Relaxed structures from a DFT study of the aqueous cleavage of the Si-O bond of Si(OH)2F-OSiH3 (a cluster model of SiO2) by water (helped by H3PO4); 3 further explicit waters

They can include metastable forms and fragments. Learned potentials proposed many of the starting structures.

The reactants' complex (1 F, 16 H, 11 O, 1 P and 2 Si atoms, singlet), relaxed in B3LYP-D4 in a continuum of water:
31
pbc="F F F"
O -1.54 0.94 -0.597
Si -1.627 -0.532 -1.267
O -1.01 -1.708 -0.325
F -3.203 -0.781 -1.462
O -0.94 -0.62 -2.715
Si 0.06 -1.327 -3.823
O -1.176 -1.405 2.265
O 2.452 2.077 2.252
P 1.119 1.344 1.77
O 0.795 1.7 0.338
O 1.339 -0.128 2.05
O 0.025 1.939 2.75
O 1.648 -1.612 0.036
O -2.403 1.137 2.055
O 2.181 0.312 -1.531
H -0.273 -1.025 2.35
H -1.158 -1.646 0.677
H -0.776 -2.058 -4.804
H 0.975 -2.271 -3.143
H 0.825 -0.264 -4.509
H 1.741 0.956 -0.917
H -1.761 -0.626 2.37
H 2.472 3.034 2.079
H -0.643 1.264 -0.273
H 1.569 -1.039 0.909
H 1.959 -0.919 -0.671
H 0.699 -1.814 -0.198
H -0.921 1.683 2.528
H -3.192 1.641 2.307
H 3.112 0.58 -1.574
H -2.348 1.169 1.075

The products' complex (1 F, 16 H, 11 O, 1 P and 2 Si atoms, singlet), relaxed in B3LYP-D4 in a continuum of water:
31
pbc="F F F"
O 1.542 2.429 -0.904
Si 1.198 1.201 -1.9
O 1.989 -0.18 -1.612
F 1.703 1.687 -3.347
O 1.441 1.694 1.66
Si 2.779 1.139 2.471
O -1.442 -2.61 -0.744
O -0.621 0.034 1.61
P -2.009 0.324 1.139
O -2.795 -0.944 0.69
O -2.979 0.881 2.251
O -2.052 1.415 0.015
O 0.909 -1.759 0.257
O -1.381 -1.152 -3.073
O -0.421 0.991 -1.955
H 1.523 2.238 0.072
H 1.638 -0.797 -0.912
H 2.504 1.036 3.926
H 3.192 -0.194 1.964
H 3.851 2.129 2.224
H -1.666 -3.55 -0.667
H -0.518 -2.503 -0.4
H 0.625 1.119 1.67
H -2.28 -1.632 0.136
H -2.711 1.728 2.65
H 1.514 -2.261 0.825
H 0.424 -1.134 0.851
H -1.477 -1.769 -2.309
H -2.279 -1.022 -3.415
H -1.397 1.287 -0.749
H -0.802 0.176 -2.422

An intermediate (1 F, 16 H, 11 O, 1 P and 2 Si atoms, singlet), relaxed in B3LYP-D4 in a continuum of water:
31
pbc="F F F"
O -0.235 -0.943 1.714
Si 1.035 -1.594 0.836
O 2.507 -0.809 0.786
F 1.498 -2.609 2.102
O 0.719 -2.827 -0.198
Si 0.9 -3.359 -1.742
O 2.719 1.901 1.31
O -1.781 3.379 0.098
P -0.842 2.6 1.078
O 0.443 2.215 0.234
O -1.608 1.248 1.342
O -0.525 3.391 2.287
O -1.944 -0.628 -1.452
O 0.522 -0.382 -0.556
O -2.522 2.042 -1.983
H -0.335 -1.3 2.61
H 3.164 -1.196 1.386
H -0.222 -2.882 -2.587
H 0.898 -4.84 -1.718
H 2.181 -2.869 -2.308
H 2.73 0.924 1.172
H 2.731 2.028 2.272
H -2.097 2.856 -0.722
H 1.346 2.198 0.733
H -1.056 0.421 1.509
H -2.531 -0.992 -0.768
H -2.009 -1.245 -2.199
H 0.566 0.584 -0.342
H -0.41 -0.521 -0.905
H -2.373 1.08 -1.821
H -3.47 2.128 -2.166

An intermediate (1 F, 16 H, 11 O, 1 P and 2 Si atoms, singlet), relaxed in B3LYP-D4 in a continuum of water:
31
pbc="F F F"
O 3.351 -0.45 0.162
Si 1.762 -0.686 -0.266
O 0.899 -2.053 0.245
F 2.228 -1.602 -1.673
O 1.203 0.23 1.128
Si 1.917 1.445 1.987
O 0.965 0.409 -1.284
O -1.238 1.545 -0.625
P -2.168 0.544 0.148
O -2.673 -0.587 -0.688
O -3.366 1.391 0.675
O -1.367 0.055 1.411
O -1.174 -2.579 -1.235
O -2.669 3.203 2.391
O 0.177 -2.269 -3.399
H 4.001 -0.824 -0.451
H 0.573 -1.989 1.155
H 2.548 2.444 1.091
H 0.84 2.105 2.766
H 2.936 0.92 2.928
H 1.032 -2.111 -2.942
H 1.012 0.204 -2.23
H -2.558 4.08 1.987
H -1.798 -1.779 -1.056
H -3.112 2.124 1.336
H -0.761 -2.483 -2.168
H -0.38 -2.456 -0.609
H -0.355 0.126 1.35
H -1.786 2.969 2.721
H -0.348 1.145 -0.925
H 0.306 -3.071 -3.928

An intermediate (1 F, 16 H, 11 O, 1 P and 2 Si atoms, singlet), relaxed in B3LYP-D4 in a continuum of water:
31
pbc="F F F"
O 3.461 -0.044 -0.656
Si 1.947 -0.418 -1.213
O 1.245 -1.881 -0.904
F 2.465 -0.885 -2.743
O 1.401 0.219 0.526
Si 2.38 0.852 1.755
O 0.941 0.787 -1.818
O -1.5 1.378 -1.089
P -2.118 0.394 -0.029
O -2.755 -0.826 -0.759
O -3.366 1.115 0.555
O -1.086 0.01 0.996
O -1.182 -2.329 -2.096
O -2.927 3.121 2.109
O 0.028 -2.474 1.446
H 4.19 -0.189 -1.276
H 0.89 -2.085 -0.001
H 3.066 2.07 1.283
H 1.421 1.191 2.831
H 3.333 -0.17 2.227
H -0.545 -3.245 1.315
H 0.935 0.832 -2.787
H -2.452 3.831 1.646
H -2.11 -1.423 -1.302
H -3.175 1.91 1.168
H -0.261 -2.195 -1.759
H -1.158 -2.069 -3.03
H 0.395 0.171 0.724
H -2.346 2.873 2.846
H -0.547 1.175 -1.358
H -0.568 -1.695 1.395
